Relaxed structures from a DFT study of CoCp2 adsorbed on Si0.5Ge0.5(100)-(2×1), with one Cl on each dimer atom

They can include metastable forms and reference structures, such as a clean host or a free molecule. Learned potentials proposed many of the starting structures, and made any amorphous part.

A slab (C10Cl8CoGe28H26Si28, net moment 1 μB), relaxed in r2SCAN+rVV10 with the first 32 atoms held:
101
Lattice="11.0667 0 0 0 11.0667 0 0 0 32" pbc="T T F"
H 3.596 0.844 5.008
H 9.13 0.837 5.006
H 4.705 1.918 5.013
H 10.255 1.961 5.027
H 0.814 3.579 5.035
H 6.37 3.603 5.013
H 1.926 4.693 5.019
H 7.489 4.716 5.039
H 9.122 6.337 5.039
H 3.593 6.367 5
H 4.722 7.495 5.027
H 10.248 7.492 5.04
H 0.82 9.111 5.042
H 6.348 9.117 5.04
H 1.931 10.231 5.012
H 7.464 10.232 5.009
Ge 2.767 0 5.954
Ge 8.3 0 5.954
Si 0 2.767 5.954
Ge 5.533 2.767 5.954
Ge 2.767 5.533 5.954
Si 8.3 5.533 5.954
Si 0 8.3 5.954
Si 5.533 8.3 5.954
Si 1.383 1.383 7.337
Ge 6.917 1.383 7.337
Si 4.15 4.15 7.337
Ge 9.683 4.15 7.337
Si 1.383 6.917 7.337
Si 6.917 6.917 7.337
Ge 4.15 9.683 7.337
Ge 9.683 9.683 7.337
Si 2.728 2.802 8.667
Si 0.045 5.516 8.696
Ge 5.537 5.532 8.712
Ge 2.75 8.283 8.732
Si 8.26 8.299 8.681
Si 5.545 11.049 8.709
Ge 0.003 0.043 8.753
Ge 8.33 2.746 8.777
Ge 4.115 1.381 9.992
Ge 9.659 6.897 9.992
Si 1.367 4.127 10.114
Si 6.936 4.167 10.059
Si 1.399 9.705 10.058
Si 9.716 1.401 10.207
Ge 4.162 6.921 10.198
Ge 6.904 9.665 10.153
Ge 5.545 2.776 11.357
Si 8.273 5.541 11.364
Ge 11.054 8.33 11.354
Si 2.768 11.051 11.366
Si 0.036 2.765 11.554
Ge 2.73 5.492 11.577
Si 5.534 8.303 11.617
Ge 8.342 11.063 11.601
Si 1.429 1.288 12.809
Ge 9.65 4.228 12.842
Si 6.959 6.843 12.835
Si 4.105 9.763 12.833
Ge 6.839 1.411 12.916
Ge 4.231 4.11 12.919
Ge 1.295 6.965 12.901
Si 9.781 9.643 12.886
Ge 3.295 2.163 14.045
Ge 8.803 7.793 14.045
Si 5.025 0.431 14.093
Ge 7.756 3.332 14.104
Si 6.044 5.096 14.102
Si 10.525 6.056 14.085
Ge 2.241 8.885 14.065
Si 0.486 10.611 14.061
Cl 11.044 0.093 15.988
Cl 5.532 5.627 16.031
Cl 10.963 5.582 16.049
Cl 5.505 10.993 16.028
Cl 2.787 2.624 16.125
Cl 8.279 8.293 16.1
Cl 2.73 8.384 16.137
Cl 8.279 2.871 16.176
H 2.538 5.303 17.089
H 0.186 2.997 17.234
C 2.57 5.367 18.164
C 0.196 3.03 18.311
H 1.052 6.935 18.611
H 4.092 3.817 18.688
H 1.764 1.521 18.82
H 9.744 4.594 18.772
C 3.402 4.578 19.019
C 1.789 6.235 18.971
C 10.459 3.868 19.127
C 1.033 2.238 19.16
Co 1.411 4.245 19.435
C 2.089 5.938 20.33
C 3.112 4.934 20.358
C 0.769 2.609 20.501
C 10.843 3.643 20.479
H 3.54 4.492 21.244
H 1.627 6.391 21.194
H 10.454 4.162 21.342
H 1.265 2.227 21.379

A slab (C10Cl8CoGe28H26Si28, net moment 1 μB), relaxed in r2SCAN+rVV10 with the first 32 atoms held:
101
Lattice="11.0667 0 0 0 11.0667 0 0 0 32" pbc="T T F"
H 3.596 0.844 5.008
H 9.13 0.837 5.006
H 4.705 1.918 5.013
H 10.255 1.961 5.027
H 0.814 3.579 5.035
H 6.37 3.603 5.013
H 1.926 4.693 5.019
H 7.489 4.716 5.039
H 9.122 6.337 5.039
H 3.593 6.367 5
H 4.722 7.495 5.027
H 10.248 7.492 5.04
H 0.82 9.111 5.042
H 6.348 9.117 5.04
H 1.931 10.231 5.012
H 7.464 10.232 5.009
Ge 2.767 0 5.954
Ge 8.3 0 5.954
Si 0 2.767 5.954
Ge 5.533 2.767 5.954
Ge 2.767 5.533 5.954
Si 8.3 5.533 5.954
Si 0 8.3 5.954
Si 5.533 8.3 5.954
Si 1.383 1.383 7.337
Ge 6.917 1.383 7.337
Si 4.15 4.15 7.337
Ge 9.683 4.15 7.337
Si 1.383 6.917 7.337
Si 6.917 6.917 7.337
Ge 4.15 9.683 7.337
Ge 9.683 9.683 7.337
Si 2.727 2.803 8.664
Si 0.047 5.514 8.692
Ge 5.539 5.531 8.716
Ge 2.749 8.285 8.736
Si 8.26 8.299 8.679
Si 5.545 11.048 8.705
Ge 0.003 0.042 8.756
Ge 8.33 2.744 8.779
Ge 4.114 1.379 9.984
Ge 9.662 6.895 9.985
Si 1.367 4.128 10.112
Si 6.938 4.164 10.065
Si 1.398 9.705 10.067
Ge 6.903 9.664 10.149
Si 9.715 1.399 10.213
Ge 4.164 6.923 10.202
Ge 5.539 2.768 11.355
Si 8.285 5.539 11.363
Ge 11.049 8.323 11.358
Si 2.769 11.06 11.368
Si 0.039 2.768 11.553
Ge 2.729 5.493 11.578
Si 5.537 8.308 11.62
Ge 8.336 11.056 11.602
Si 1.433 1.3 12.813
Ge 9.664 4.231 12.847
Si 6.974 6.847 12.828
Si 4.108 9.775 12.835
Ge 6.829 1.402 12.915
Ge 4.222 4.1 12.913
Ge 1.289 6.956 12.907
Si 9.772 9.634 12.889
Ge 2.224 8.903 14.034
Si 0.471 10.624 14.048
Si 5.009 0.446 14.109
Ge 3.276 2.182 14.085
Ge 7.768 3.317 14.087
Si 6.061 5.077 14.055
Si 10.546 6.036 14.127
Ge 8.816 7.775 14.064
Cl 11.04 0.09 15.976
Cl 5.582 5.584 16.004
Cl 5.505 10.993 16.044
Cl 2.749 2.695 16.142
Cl 11.026 5.534 16.069
Cl 8.25 8.283 16.113
Cl 2.695 8.454 16.13
Cl 8.245 2.876 16.168
H 2.976 5.79 17.117
H 5.298 8.121 17.24
C 2.979 5.704 18.191
C 5.331 8.056 18.315
H 4.53 4.134 18.546
H 6.877 6.479 18.658
H 1.456 7.213 18.802
H 3.795 9.548 18.939
C 3.802 4.818 18.954
C 2.164 6.45 19.085
C 6.176 7.186 19.073
C 4.543 8.822 19.218
Co 4.18 6.791 19.449
C 3.531 5.052 20.324
C 2.533 6.078 20.407
C 5.876 7.379 20.443
C 4.848 8.377 20.533
H 4.019 4.575 21.161
H 2.135 6.497 21.319
H 6.309 6.842 21.273
H 4.386 8.724 21.444

A slab (C10Cl8CoGe28H26Si28, net moment 1 μB), relaxed in r2SCAN+rVV10 with the first 32 atoms held:
101
Lattice="11.0667 0 0 0 11.0667 0 0 0 32" pbc="T T F"
H 3.596 0.844 5.008
H 9.13 0.837 5.006
H 4.705 1.918 5.013
H 10.255 1.961 5.027
H 0.814 3.579 5.035
H 6.37 3.603 5.013
H 1.926 4.693 5.019
H 7.489 4.716 5.039
H 9.122 6.337 5.039
H 3.593 6.367 5
H 4.722 7.495 5.027
H 10.248 7.492 5.04
H 0.82 9.111 5.042
H 6.348 9.117 5.04
H 1.931 10.231 5.012
H 7.464 10.232 5.009
Ge 2.767 0 5.954
Ge 8.3 0 5.954
Si 0 2.767 5.954
Ge 5.533 2.767 5.954
Ge 2.767 5.533 5.954
Si 8.3 5.533 5.954
Si 0 8.3 5.954
Si 5.533 8.3 5.954
Si 1.383 1.383 7.337
Ge 6.917 1.383 7.337
Si 4.15 4.15 7.337
Ge 9.683 4.15 7.337
Si 1.383 6.917 7.337
Si 6.917 6.917 7.337
Ge 4.15 9.683 7.337
Ge 9.683 9.683 7.337
Si 2.727 2.803 8.666
Si 0.046 5.514 8.696
Ge 5.538 5.532 8.713
Ge 2.751 8.284 8.733
Si 8.261 8.298 8.681
Si 5.544 11.05 8.709
Ge 0.002 0.042 8.753
Ge 8.329 2.745 8.777
Ge 4.113 1.382 9.991
Ge 9.661 6.894 9.992
Si 1.367 4.126 10.116
Si 6.936 4.166 10.059
Si 1.4 9.706 10.058
Si 9.714 1.398 10.207
Ge 4.165 6.923 10.199
Ge 6.904 9.665 10.151
Ge 5.538 2.78 11.357
Si 8.277 5.534 11.365
Ge 11.061 8.323 11.354
Si 2.763 11.056 11.366
Si 0.033 2.761 11.553
Ge 2.733 5.495 11.576
Si 5.537 8.306 11.619
Ge 8.339 11.059 11.602
Si 1.424 1.292 12.813
Ge 9.655 4.221 12.847
Si 6.964 6.839 12.833
Si 4.102 9.769 12.831
Ge 6.832 1.414 12.911
Ge 4.226 4.114 12.922
Ge 1.301 6.96 12.906
Si 9.785 9.637 12.88
Ge 8.837 7.76 14.02
Si 4.993 0.465 14.074
Ge 3.261 2.194 14.071
Ge 7.755 3.328 14.104
Si 6.046 5.095 14.101
Si 10.558 6.023 14.11
Ge 2.243 8.888 14.065
Si 0.483 10.609 14.06
Cl 11.025 0.074 15.987
Cl 5.541 5.631 16.031
Cl 5.461 11.053 16.032
Cl 2.743 2.662 16.133
Cl 11.014 5.531 16.054
Cl 8.319 8.266 16.087
Cl 2.76 8.416 16.136
Cl 8.244 2.833 16.176
H 5.708 8.502 17.196
H 8.047 10.887 17.177
C 5.729 8.475 18.273
C 8.075 10.883 18.254
H 7.348 6.989 18.682
H 9.614 9.321 18.685
H 6.513 1.303 18.801
H 4.2 9.987 18.841
C 7.27 0.6 19.113
C 6.604 7.668 19.07
C 4.932 9.253 19.143
C 8.911 10.047 19.063
Co 6.94 9.651 19.464
C 6.33 7.933 20.437
C 8.637 10.332 20.426
C 7.587 0.231 20.458
C 5.33 8.95 20.483
H 7.117 0.624 21.347
H 6.84 7.503 21.285
H 9.085 9.85 21.281
H 4.935 9.407 21.378

A slab (C10Cl8CoGe28H26Si28, net moment 1 μB), relaxed in r2SCAN+rVV10 with the first 32 atoms held:
101
Lattice="11.0667 0 0 0 11.0667 0 0 0 32" pbc="T T F"
H 3.596 0.844 5.008
H 9.13 0.837 5.006
H 4.705 1.918 5.013
H 10.255 1.961 5.027
H 0.814 3.579 5.035
H 6.37 3.603 5.013
H 1.926 4.693 5.019
H 7.489 4.716 5.039
H 9.122 6.337 5.039
H 3.593 6.367 5
H 4.722 7.495 5.027
H 10.248 7.492 5.04
H 0.82 9.111 5.042
H 6.348 9.117 5.04
H 1.931 10.231 5.012
H 7.464 10.232 5.009
Ge 2.767 0 5.954
Ge 8.3 0 5.954
Si 0 2.767 5.954
Ge 5.533 2.767 5.954
Ge 2.767 5.533 5.954
Si 8.3 5.533 5.954
Si 0 8.3 5.954
Si 5.533 8.3 5.954
Si 1.383 1.383 7.337
Ge 6.917 1.383 7.337
Si 4.15 4.15 7.337
Ge 9.683 4.15 7.337
Si 1.383 6.917 7.337
Si 6.917 6.917 7.337
Ge 4.15 9.683 7.337
Ge 9.683 9.683 7.337
Si 2.727 2.803 8.666
Si 0.046 5.516 8.694
Ge 5.537 5.531 8.716
Ge 2.748 8.284 8.734
Si 8.26 8.299 8.681
Si 5.546 11.049 8.705
Ge 0.003 0.042 8.756
Ge 8.329 2.743 8.777
Ge 4.118 1.382 9.985
Ge 9.659 6.894 9.991
Si 1.366 4.13 10.114
Si 6.935 4.16 10.061
Si 1.4 9.704 10.065
Si 9.714 1.4 10.21
Ge 4.16 6.922 10.202
Ge 6.903 9.665 10.151
Ge 5.537 2.775 11.361
Si 8.279 5.53 11.361
Ge 11.053 8.322 11.36
Si 2.777 11.055 11.362
Si 0.034 2.769 11.552
Ge 2.728 5.492 11.584
Si 5.533 8.307 11.618
Ge 8.333 11.064 11.604
Si 1.442 1.302 12.795
Si 6.957 6.833 12.819
Si 4.109 9.772 12.839
Ge 6.828 1.411 12.922
Ge 4.223 4.105 12.925
Ge 9.654 4.226 12.854
Ge 1.291 6.958 12.914
Si 9.773 9.639 12.884
Ge 8.807 7.767 14.023
Si 0.493 10.619 14.02
Si 5.008 0.448 14.109
Ge 3.271 2.182 14.084
Ge 7.751 3.333 14.105
Si 6.038 5.098 14.1
Si 10.54 6.037 14.121
Ge 2.24 8.89 14.059
Cl 0.003 0.134 15.95
Cl 5.52 5.641 16.018
Cl 5.502 11.003 16.046
Cl 2.718 2.678 16.132
Cl 10.985 5.572 16.081
Cl 8.2 8.253 16.075
Cl 8.254 2.856 16.18
Cl 2.696 8.447 16.152
H 8.487 10.879 17.12
H 10.775 8.61 17.308
C 8.447 10.974 18.193
C 10.791 8.661 18.384
H 9.966 1.494 18.6
H 6.913 9.452 18.761
H 1.249 10.243 18.771
C 9.227 0.805 18.979
H 9.25 7.153 18.959
C 7.605 10.222 19.065
C 0.546 9.525 19.164
C 9.985 7.882 19.265
Co 9.602 9.9 19.495
C 8.918 0.56 20.342
C 7.909 10.608 20.395
C 0.201 9.329 20.526
C 10.262 8.306 20.589
H 9.372 1.042 21.194
H 7.479 10.192 21.293
H 0.608 9.866 21.369
H 9.784 7.946 21.487
